Relaxed point defects in MgSnLi2Se4 (P2/m)

Each is one defect in a periodic cell, named by the atoms that it adds and removes. Nearby atoms may have rearranged, and its site needn't be the most stable one. Unless it was free, the lattice is the bulk crystal's, which may come from another functional.

Mg in place of one Se atom (Li12Mg7Se23Sn6, charge -4), relaxed in r2SCAN+rVV10:
48
Lattice="6.6713 -7.7394 0.0054 -2.2008 -7.7394 6.4014 -4.4705 -7.7394 -6.4068" pbc="T T T"
Mg -4.454 -7.737 -6.323
Se -0.02 -11.627 -4.837
Se 0.015 -15.508 -4.641
Se -3.56 -9.71 -4.545
Se 3.196 -13.705 -4.415
Li 0.757 -18.05 -3.314
Li 0.925 -13.041 -3.167
Li 1.148 -9.67 -3.203
Li -2.26 -15.465 -3.101
Li -2.196 -11.59 -3.098
Li -1.607 -7.654 -3.102
Mg 2.193 -15.614 -3.028
Se -4.618 -11.705 -1.669
Se -0.969 -17.323 -1.605
Se 2.228 -11.482 -1.58
Se -0.962 -9.641 -1.624
Se -0.976 -5.758 -1.559
Se -0.934 -13.566 -1.548
Se 2.3 -7.739 -1.49
Se 5.578 -9.645 -1.43
Sn 3.177 -13.87 -0.333
Sn -3.409 -9.583 -0.172
Mg -0.045 -19.251 -0.003
Sn -3.379 -17.266 -0.008
Sn -3.318 -13.551 0.04
Mg 0.025 -11.598 0.012
Mg -0.001 -7.744 0.014
Sn 3.307 -5.708 0.003
Mg -0.017 -3.891 0.04
Sn 3.357 -9.707 0.074
Mg -0.054 -15.501 0.171
Se 4.332 -11.84 1.422
Se -2.171 -11.373 1.534
Se 1.045 -17.483 1.62
Se 1.124 -13.581 1.563
Se 1.15 -9.69 1.576
Se -2.171 -7.653 1.593
Se 1.178 -5.805 1.567
Se -2.004 -15.433 1.769
Li 2.259 -15.491 3.15
Li -1.101 -13.414 3.098
Li -1.171 -9.572 3.132
Li 2.191 -11.664 3.18
Li -4.379 -11.589 3.23
Li -1.133 -5.814 3.182
Se -0.203 -7.702 4.665
Se -0.008 -11.672 4.762
Se 3.339 -13.541 5

Mg in place of one Se atom (Li12Mg7Se23Sn6, charge +3, atomic moments summing to 0.6 μB), relaxed in r2SCAN+rVV10:
48
Lattice="6.6713 -7.7394 0.0054 -2.2008 -7.7394 6.4014 -4.4705 -7.7394 -6.4068" pbc="T T T"
Mg 2.33 -15.274 -6.149
Se -3.26 -9.631 -4.927
Se -0.089 -11.61 -4.792
Se 3.442 -13.308 -4.594
Li 3.572 -11.026 -3.322
Li -2.242 -15.513 -3.172
Li 1.063 -13.564 -3.174
Li 0.869 -9.57 -3.225
Li -2.336 -8.053 -3.248
Li 1.022 -17.47 -3.119
Li -2.229 -11.573 -3.121
Mg -1.081 -5.093 -3.119
Se 2.228 -15.525 -1.687
Se -1.213 -2.698 -1.733
Se -1.186 -13.513 -1.566
Se -4.485 -15.47 -1.462
Se -4.476 -11.627 -1.525
Se 2.076 -11.626 -1.543
Se -1.163 -9.543 -1.464
Se 2.336 -7.927 -1.496
Se -1.215 -17.34 -1.423
Sn -3.439 -17.649 -0.162
Mg -0.001 -15.311 -0.063
Sn 3.382 -13.574 -0.002
Sn -3.282 -13.509 0
Mg 0.005 -11.569 0.013
Sn -3.409 -9.591 -0.004
Mg -0.038 -19.258 0.064
Sn 3.391 -9.865 0.065
Sn 3.366 -5.935 0.068
Mg 0.136 -8.023 0.233
Mg 0.107 -3.826 0.205
Se 1.036 -17.157 1.442
Se 1.245 -13.485 1.449
Se 1.09 -5.882 1.421
Se -2.176 -11.432 1.476
Se 4.52 -7.865 1.587
Se -2.182 -7.752 1.614
Se 4.554 -11.656 1.675
Se 1.269 -9.781 1.681
Se -2.283 -15.028 2.034
Li 2.321 -15.459 3.169
Li -0.321 -13.949 3.166
Li 2.305 -11.698 3.237
Li -1.118 -9.695 3.258
Li -1.083 -5.866 3.251
Se -0.031 -11.823 4.755
Se 3.366 -13.627 5.015

Mg in place of one Se atom (Li12Mg7Se23Sn6, charge -1, atomic moments summing to 0.7 μB), loosely relaxed in r2SCAN+rVV10:
48
Lattice="6.6713 -7.7394 0.0054 -2.2008 -7.7394 6.4014 -4.4705 -7.7394 -6.4068" pbc="T T T"
Se -0.095 -15.395 -4.755
Se -0.113 -11.578 -4.781
Se -3.331 -9.675 -4.85
Se -3.34 -5.86 -4.723
Li -2.867 -7.936 -3.311
Li 1.063 -17.427 -3.169
Li -2.407 -11.643 -3.217
Li 1.02 -13.547 -3.101
Li 1.147 -9.61 -3.131
Mg -0.32 -6.629 -2.742
Se -1.063 -8.907 -1.79
Se 2.073 -11.546 -1.656
Se 2.023 -7.381 -1.701
Se -1.191 -17.361 -1.551
Se 2.049 -15.563 -1.629
Se -4.608 -11.76 -1.588
Se -4.478 -15.472 -1.51
Se -1.232 -13.285 -1.47
Se 5.519 -9.741 -1.547
Sn 3.648 -13.635 -0.243
Sn -3.338 -17.405 -0.008
Mg 0.037 -15.468 -0.03
Sn -3.413 -13.487 0.05
Mg 6.59 -7.736 0.038
Mg -0.053 -19.309 0.069
Mg 0.158 -11.806 0.14
Sn 3.315 -9.788 0.065
Sn -3.346 -9.638 0.055
Sn 3.305 -5.782 0.061
Mg -0.007 -3.69 0.153
Mg 0.063 -7.946 0.315
Se -2.169 -15.496 1.383
Se 1.471 -13.659 1.363
Se 1.011 -5.809 1.451
Se 0.98 -17.405 1.581
Se 4.536 -11.527 1.678
Se 1.015 -9.867 1.662
Se -2.121 -7.693 1.752
Se -2.222 -12.105 2.156
Li 1.995 -19.095 3.121
Li -0.048 -13.117 3.077
Li 2.26 -15.542 3.152
Li 2.487 -11.572 3.243
Li -1.231 -9.728 3.155
Li -1.207 -5.809 3.233
Li 2.177 -7.769 3.253
Se -0.072 -11.515 4.925
Se 3.287 -13.506 4.967

Sn in place of one Se atom (Li12Mg6Se23Sn7, charge -2), loosely relaxed in r2SCAN+rVV10:
48
Lattice="6.6713 -7.7394 0.0054 -2.2008 -7.7394 6.4014 -4.4705 -7.7394 -6.4068" pbc="T T T"
Se -0.081 -11.55 -4.795
Se -3.322 -9.712 -4.849
Se -3.32 -5.834 -4.786
Se 0.033 -15.329 -4.704
Li -2.913 -7.931 -3.363
Li 1.043 -17.383 -3.204
Li -2.352 -11.652 -3.2
Li 1.068 -13.543 -3.11
Li 1.139 -9.655 -3.122
Sn -0.571 -6.587 -2.493
Se 2.026 -15.532 -1.683
Se 2.054 -11.619 -1.694
Se -1.055 -9.144 -1.695
Se 1.931 -7.493 -1.655
Se -4.587 -11.688 -1.609
Se -1.174 -17.361 -1.499
Se -4.471 -15.472 -1.517
Se -1.192 -13.398 -1.527
Sn 3.549 -13.545 -0.146
Sn -3.354 -17.412 -0.024
Mg 0.035 -15.447 -0.029
Sn -3.382 -13.448 -0.015
Sn 3.305 -9.718 0.016
Mg 6.597 -7.766 -0.006
Mg -0.031 -19.324 0.064
Mg 0.126 -11.758 0.108
Sn -3.4 -9.574 0.082
Sn 3.316 -5.808 0.084
Mg -0.007 -3.729 0.134
Mg 0.103 -8.041 0.427
Se 1.381 -13.673 1.44
Se -2.181 -15.446 1.497
Se 0.993 -5.841 1.499
Se 0.96 -17.404 1.619
Se -2.112 -11.792 1.709
Se 4.545 -11.497 1.675
Se 1.031 -9.912 1.779
Se -2.079 -7.709 1.769
Li -0.3 -13.115 3
Li 2.046 -19.092 3.131
Li 2.334 -15.564 3.169
Li 2.459 -11.613 3.23
Li -1.159 -9.691 3.217
Li 2.238 -7.795 3.229
Li -1.206 -5.742 3.196
Se -3.229 -9.777 4.783
Se 3.309 -13.515 4.937
Se -0.058 -11.589 4.92

Sn in place of one Se atom (Li12Mg6Se23Sn7, charge -1, atomic moments summing to 0.6 μB), loosely relaxed in r2SCAN+rVV10:
48
Lattice="6.6713 -7.7394 0.0054 -2.2008 -7.7394 6.4014 -4.4705 -7.7394 -6.4068" pbc="T T T"
Se -3.321 -9.702 -4.866
Se -0.038 -15.398 -4.77
Se -0.094 -11.57 -4.795
Se -3.296 -5.825 -4.744
Li -2.887 -7.95 -3.34
Li 1.067 -17.38 -3.185
Li -2.396 -11.707 -3.237
Li -2.22 -15.485 -3.136
Li 1.051 -13.534 -3.136
Li 1.13 -9.674 -3.133
Sn -0.51 -6.617 -2.442
Se 2.013 -15.498 -1.694
Se 2.105 -11.557 -1.651
Se -1.05 -9.159 -1.677
Se -4.588 -11.702 -1.604
Se 2.012 -7.526 -1.636
Se -1.134 -2.025 -1.573
Se -1.177 -17.353 -1.503
Se -4.462 -15.472 -1.511
Se -1.202 -13.402 -1.533
Sn 3.549 -13.595 -0.151
Sn -3.356 -17.408 -0.023
Mg 0.041 -15.443 -0.029
Sn -3.389 -13.439 -0.005
Mg 6.617 -7.74 0.014
Sn 3.304 -5.797 0.048
Mg -0.034 -19.317 0.064
Mg 0.118 -11.761 0.093
Sn 3.323 -9.766 0.053
Sn -3.427 -9.586 0.077
Mg 0 -3.727 0.123
Mg 0.081 -8.023 0.437
Se 1.392 -13.655 1.428
Se -2.179 -15.422 1.493
Se 0.989 -5.825 1.458
Se 0.949 -17.394 1.605
Se -2.115 -11.762 1.702
Se 4.551 -11.5 1.688
Se 1.129 -9.888 1.718
Se -2.099 -7.723 1.795
Li -0.313 -13.115 2.976
Li 2.042 -19.098 3.095
Li 2.288 -15.533 3.167
Li -1.156 -9.675 3.213
Li -1.192 -5.783 3.229
Li 2.454 -11.642 3.252
Se -0.07 -11.559 4.877
Se 3.318 -13.514 4.955

Sn in place of one Li atom (Li11Mg6Se24Sn7, charge +3), relaxed in r2SCAN+rVV10:
48
Lattice="6.6713 -7.7394 0.0054 -2.2008 -7.7394 6.4014 -4.4705 -7.7394 -6.4068" pbc="T T T"
Se -0.043 -11.548 -4.832
Se -3.31 -9.602 -4.82
Li 1.009 -17.427 -3.217
Li 0.999 -13.499 -3.206
Li -2.234 -11.71 -3.211
Li 1.206 -9.722 -3.197
Sn -2.232 -7.738 -3.204
Se -1.17 -17.313 -1.568
Se -4.454 -15.469 -1.556
Se 2.239 -15.487 -1.622
Se 2.251 -11.669 -1.574
Se -4.454 -11.611 -1.564
Se -1.185 -9.621 -1.62
Se 2.262 -7.747 -1.609
Se -1.154 -5.873 -1.591
Se -1.132 -13.524 -1.499
Se 5.538 -9.717 -1.473
Mg -0.087 -19.209 -0.096
Sn -3.326 -17.436 -0.074
Sn -3.321 -13.514 -0.063
Mg 0.003 -15.477 -0.002
Sn 3.33 -9.661 -0.005
Mg 0.068 -7.752 0.016
Mg 6.61 -7.724 -0.016
Sn 3.347 -5.816 0.004
Mg 0.003 -3.868 -0.002
Sn 3.333 -13.521 0.069
Mg 0.093 -11.746 0.092
Sn -3.344 -9.701 0.053
Se 1.138 -17.431 1.496
Se 1.134 -9.713 1.468
Se -2.21 -7.746 1.548
Se 1.14 -5.759 1.474
Se -2.233 -15.468 1.618
Se -5.48 -13.595 1.61
Se 1.177 -13.643 1.564
Se -2.211 -11.604 1.554
Se 4.468 -11.63 1.58
Se 4.416 -7.729 1.61
Li 2.24 -19.245 3.207
Li 2.28 -15.493 3.234
Li -0.999 -13.531 3.212
Li 2.239 -11.608 3.201
Li -1.085 -9.673 3.208
Li 2.197 -7.723 3.169
Li -1.111 -5.801 3.191
Se 0.009 -11.586 4.823
Se 3.343 -13.503 4.935

Sn in place of one Mg atom (Li12Mg5Se24Sn7, charge +2), loosely relaxed in r2SCAN+rVV10:
48
Lattice="6.6713 -7.7394 0.0054 -2.2008 -7.7394 6.4014 -4.4705 -7.7394 -6.4068" pbc="T T T"
Se -3.35 -9.633 -4.911
Se -0.009 -15.464 -4.808
Se -0.051 -11.602 -4.814
Li 1.085 -17.457 -3.155
Li 1.098 -9.681 -3.19
Li 1.081 -13.54 -3.139
Li -2.155 -11.733 -3.093
Li -2.186 -7.758 -3.126
Se -1.153 -17.434 -1.553
Se 2.225 -15.49 -1.608
Se -4.431 -11.64 -1.601
Se 2.248 -11.606 -1.619
Se 2.261 -7.742 -1.584
Se -1.132 -13.6 -1.532
Se -1.159 -9.702 -1.527
Se 5.547 -9.644 -1.506
Se -1.17 -5.781 -1.539
Mg 0.011 -19.3 -0.006
Sn -3.295 -17.441 -0.016
Sn -6.659 -15.482 -0.01
Mg 0.024 -15.495 0.015
Sn 3.326 -13.561 0.001
Sn -3.29 -13.517 -0.015
Mg 0.003 -11.609 -0.005
Sn -3.336 -9.659 -0.019
Sn 3.275 -9.714 -0.001
Mg -0.021 -7.722 -0.025
Sn 3.275 -5.773 0.006
Mg -0.005 -3.919 -0.004
Se 1.168 -17.439 1.532
Se -5.554 -13.573 1.504
Se 1.157 -13.517 1.521
Se 1.129 -9.615 1.52
Se 1.15 -5.785 1.543
Se -2.258 -15.479 1.576
Se -2.249 -11.614 1.607
Se 4.434 -11.577 1.589
Se -2.226 -7.729 1.593
Li 2.187 -15.462 3.117
Li 2.155 -11.482 3.078
Li -1.084 -9.687 3.134
Li -1.092 -5.772 3.148
Li -1.1 -13.542 3.185
Li -4.437 -11.61 3.194
Li 2.235 -7.738 3.197
Se 0.053 -11.617 4.8
Se 0.013 -7.757 4.789
Se 3.339 -13.585 4.907

Mg in place of one Li atom (Li23Mg13Se48Sn12, charge +1), relaxed in r2SCAN+rVV10:
96
Lattice="-13.3425 0 -0.0108 2.2008 11.6091 -6.4014 2.2008 -11.6091 -6.4014" pbc="T T T"
Se -7.752 -1.914 -11.267
Se -1.092 -1.932 -11.296
Se -7.753 1.909 -11.268
Se -1.091 1.927 -11.297
Se -4.487 -0.004 -11.186
Se 2.191 -0.003 -11.217
Li -3.353 -5.807 -9.601
Li -6.706 -3.92 -9.61
Li -0.035 -3.867 -9.604
Li -3.304 -1.962 -9.615
Li 3.238 -1.963 -9.597
Mg -6.707 -0.001 -9.61
Li -0.035 -0.002 -9.605
Li -3.305 1.958 -9.614
Li 3.23 1.955 -9.593
Li -6.706 3.917 -9.612
Li -0.035 3.863 -9.605
Li -3.354 5.802 -9.602
Se -8.943 -7.75 -7.989
Se -2.251 -7.742 -7.993
Se -8.925 -3.866 -7.998
Se -2.259 -3.87 -7.995
Se -5.659 -1.912 -7.953
Se -8.926 0 -8.036
Se -2.262 0 -7.994
Se -5.659 1.912 -7.953
Se -8.925 3.865 -7.998
Se -2.26 3.868 -7.995
Se -8.943 7.748 -7.989
Se -2.251 7.739 -7.994
Se -5.646 -5.8 -7.923
Se 1.022 -5.791 -7.927
Se 1.022 -1.93 -7.913
Se 1.022 1.929 -7.913
Se -5.647 5.797 -7.923
Se 1.022 5.789 -7.927
Sn -7.792 -9.661 -6.428
Sn -1.131 -9.674 -6.405
Mg -4.464 -7.743 -6.408
Mg 2.175 -7.707 -6.413
Sn -7.806 -5.808 -6.41
Sn -1.135 -5.807 -6.404
Mg -4.444 -3.905 -6.396
Mg 2.193 -3.87 -6.4
Sn -7.821 -1.946 -6.391
Sn -1.14 -1.938 -6.404
Mg -4.457 -0.001 -6.393
Mg 2.162 -0.002 -6.386
Sn -7.821 1.944 -6.391
Sn -1.141 1.935 -6.404
Mg -4.444 3.903 -6.395
Mg 2.192 3.867 -6.4
Sn -7.807 5.806 -6.41
Sn -1.136 5.803 -6.404
Mg -4.464 7.739 -6.408
Mg 2.175 7.703 -6.413
Sn -7.791 9.657 -6.429
Sn -1.131 9.669 -6.405
Se -9.966 -5.812 -4.896
Se -3.293 -5.821 -4.882
Se -9.98 -1.928 -4.899
Se -3.312 -1.945 -4.904
Se -9.981 1.925 -4.899
Se -3.312 1.941 -4.903
Se -9.966 5.807 -4.896
Se -3.293 5.817 -4.881
Se -6.686 -7.747 -4.82
Se -0.01 -7.742 -4.813
Se -6.671 -3.862 -4.832
Se -0.021 -3.871 -4.816
Se -6.688 -0.002 -4.837
Se -0.034 -0.002 -4.805
Se -6.672 3.858 -4.831
Se -0.021 3.865 -4.815
Se -6.686 7.741 -4.82
Se -0.01 7.737 -4.813
Li 1.083 -5.806 -3.207
Li -8.906 -3.868 -3.209
Li -2.236 -3.879 -3.204
Li -5.551 -1.937 -3.201
Li 1.08 -1.937 -3.206
Li -8.907 -0.002 -3.209
Li -2.236 -0.002 -3.204
Li -5.552 1.933 -3.201
Li 1.081 1.933 -3.206
Li -8.908 3.865 -3.208
Li -2.236 3.876 -3.203
Li 1.083 5.802 -3.207
Se -11.124 -0.002 -1.579
Se -4.437 -0.002 -1.602
Se -7.833 -1.927 -1.518
Se -1.16 -1.945 -1.503
Se -7.833 1.924 -1.519
Se -1.16 1.941 -1.503
Mg -6.632 -0.002 -0.021
Mg -0.015 -0.002 -0.013

One Li vacancy (Li23Mg12Se48Sn12, charge -1), relaxed in r2SCAN+rVV10:
95
Lattice="-13.3425 0 -0.0108 2.2008 11.6091 -6.4014 2.2008 -11.6091 -6.4014" pbc="T T T"
Mg -8.941 0.001 -12.805
Mg -2.273 -0.005 -12.804
Se -7.771 -1.94 -11.294
Se -1.11 -1.942 -11.291
Se -7.753 1.935 -11.298
Se -1.108 1.933 -11.288
Se -4.48 -0.014 -11.215
Se 2.175 -0.018 -11.218
Li 3.3 -5.801 -9.602
Li -6.707 -3.872 -9.61
Li -0.036 -3.872 -9.603
Li -3.371 -1.946 -9.607
Li 3.297 -1.925 -9.6
Li -6.716 0.007 -9.615
Li -0.03 0 -9.601
Li -3.372 1.932 -9.607
Li -6.716 3.867 -9.616
Li -0.026 3.86 -9.598
Li 3.296 5.784 -9.599
Se -2.263 -7.756 -8
Se -8.934 -7.728 -8.012
Se -8.93 -3.873 -8.002
Se -2.247 -3.884 -7.982
Se -8.918 -0.018 -7.997
Se -2.264 -0.015 -7.999
Se -8.918 3.885 -7.996
Se -2.264 3.881 -7.999
Se -8.931 7.741 -8.003
Se -2.247 7.75 -7.982
Se -5.644 -5.805 -7.927
Se 1.034 -5.802 -7.924
Se -5.633 -1.942 -7.924
Se 1.028 -1.941 -7.92
Se -5.636 1.934 -7.926
Se 1.01 1.933 -7.917
Se -5.633 5.809 -7.924
Se 1.028 5.808 -7.919
Sn -7.831 -9.676 -6.402
Sn -1.127 -9.676 -6.383
Mg -11.142 -7.742 -6.404
Mg -4.473 -7.736 -6.401
Sn -7.811 -5.808 -6.41
Sn -1.119 -5.842 -6.381
Mg -4.472 -3.871 -6.406
Mg 2.199 -3.871 -6.401
Sn -7.825 -1.9 -6.433
Sn -1.134 -1.935 -6.402
Mg -4.471 -0.005 -6.411
Mg 2.198 0.001 -6.41
Sn -7.818 1.933 -6.43
Sn -1.112 1.933 -6.412
Mg -4.471 3.873 -6.411
Mg 2.197 3.867 -6.409
Sn -7.825 5.769 -6.432
Sn -1.134 5.802 -6.403
Mg -4.472 7.738 -6.407
Mg 2.199 7.738 -6.401
Sn -7.811 9.674 -6.41
Sn -1.118 9.708 -6.381
Se -9.973 -5.8 -4.893
Se -3.31 -5.8 -4.889
Se -9.979 -1.94 -4.889
Se -3.3 -1.937 -4.885
Se -9.975 1.934 -4.896
Se -3.279 1.933 -4.903
Se -9.978 5.807 -4.888
Se -3.3 5.803 -4.885
Se -6.68 -7.727 -4.813
Se -0.025 -7.725 -4.817
Se -6.697 -3.858 -4.831
Se -0.014 -3.869 -4.811
Se -6.682 0.014 -4.813
Se -0.01 -0.014 -4.801
Se -6.682 3.853 -4.813
Se -0.011 3.881 -4.801
Se -6.697 7.726 -4.831
Se -0.014 7.735 -4.811
Li -5.573 -5.797 -3.206
Li -8.909 -3.869 -3.209
Li -2.237 -3.87 -3.202
Li -5.575 -1.929 -3.205
Li 1.099 -1.942 -3.201
Li -8.915 -0.004 -3.215
Li -2.23 -0.005 -3.197
Li -5.572 1.934 -3.206
Li 1.099 1.934 -3.201
Li -8.915 3.872 -3.214
Li -2.23 3.872 -3.197
Li -5.573 5.796 -3.205
Se -11.135 -0.014 -1.61
Se -4.464 0.014 -1.599
Se -7.846 -1.936 -1.526
Se -1.166 -1.94 -1.524
Se -7.865 1.934 -1.509
Se -1.17 1.934 -1.516

Mg in place of one Sn atom (Li24Mg13Se48Sn11, charge -2), relaxed in r2SCAN+rVV10:
96
Lattice="-13.3425 0 -0.0108 2.2008 11.6091 -6.4014 2.2008 -11.6091 -6.4014" pbc="T T T"
Mg -8.893 0.034 -12.783
Se -7.776 -1.96 -11.282
Se -1.1 -1.939 -11.31
Se -7.792 1.934 -11.286
Se -1.097 1.933 -11.287
Se -4.467 -0.04 -11.211
Se 2.171 -0.014 -11.214
Li -9.804 1.935 -9.779
Li -3.445 -1.859 -9.673
Li -6.712 0.074 -9.699
Li -3.451 1.937 -9.687
Li -6.711 3.797 -9.701
Li -3.415 -5.792 -9.595
Li -6.707 -3.87 -9.611
Li -0.035 -3.87 -9.605
Li -9.999 -1.947 -9.625
Li -0.036 0.003 -9.62
Li -0.035 3.865 -9.622
Li -9.967 -5.881 -9.547
Se -8.948 -7.699 -8.01
Se -2.244 -7.726 -7.998
Se -8.922 -3.858 -7.989
Se -2.256 -3.847 -8.002
Se -8.93 -0.002 -7.994
Se -2.256 0 -7.999
Se -8.927 3.871 -7.99
Se -2.253 3.869 -7.997
Se -8.925 7.728 -7.992
Se -2.259 7.716 -8.005
Se -5.638 -5.779 -7.938
Se 1.029 -5.799 -7.9
Se -5.638 -1.929 -7.924
Se 1.027 -1.934 -7.922
Se -5.631 1.935 -7.922
Se 1.021 1.935 -7.917
Se -5.639 5.796 -7.924
Se 1.028 5.803 -7.923
Mg -7.807 -9.673 -6.41
Sn -1.136 -9.671 -6.404
Mg -11.094 -7.773 -6.382
Mg -4.52 -7.773 -6.438
Sn -7.808 -5.883 -6.41
Sn -1.137 -5.802 -6.405
Mg -11.134 -3.865 -6.405
Mg -4.479 -3.866 -6.414
Sn -7.808 -1.944 -6.41
Sn -1.137 -1.929 -6.405
Mg -4.472 0 -6.404
Mg 2.202 0 -6.404
Sn -7.808 1.93 -6.41
Sn -1.137 1.931 -6.405
Mg -4.471 3.869 -6.405
Mg 2.201 3.87 -6.404
Sn -7.808 5.822 -6.41
Sn -1.137 5.805 -6.405
Mg -11.134 7.735 -6.406
Mg -4.48 7.735 -6.414
Sn -7.807 9.748 -6.409
Sn -1.136 9.665 -6.405
Se -9.977 -5.779 -4.881
Se -3.301 -5.8 -4.908
Se -9.976 -1.929 -4.895
Se -3.299 -1.935 -4.885
Se -9.983 1.937 -4.896
Se -3.293 1.936 -4.891
Se -9.976 5.797 -4.895
Se -3.3 5.803 -4.885
Se -6.666 -7.699 -4.81
Se -0.027 -7.726 -4.81
Se -6.692 -3.858 -4.83
Se -0.015 -3.846 -4.806
Se -6.683 -0.002 -4.826
Se -0.016 0.001 -4.811
Se -6.686 3.871 -4.83
Se -0.019 3.87 -4.812
Se -6.689 7.728 -4.827
Se -0.013 7.716 -4.805
Li -5.645 -5.88 -3.272
Li -12.2 -5.793 -3.224
Li -8.908 -3.87 -3.208
Li -2.237 -3.87 -3.203
Li -5.616 -1.947 -3.193
Li -2.236 0.004 -3.188
Li -2.237 3.866 -3.187
Li -12.17 -1.861 -3.146
Li -8.904 0.073 -3.12
Li -12.167 1.934 -3.129
Li -8.903 3.796 -3.119
Li -5.81 1.935 -3.04
Se -11.147 -0.04 -1.607
Se -4.443 -0.014 -1.594
Se -7.838 -1.96 -1.538
Se -1.172 -1.938 -1.499
Se -7.823 1.934 -1.533
Se -1.175 1.935 -1.521
Mg -6.721 0.033 -0.036
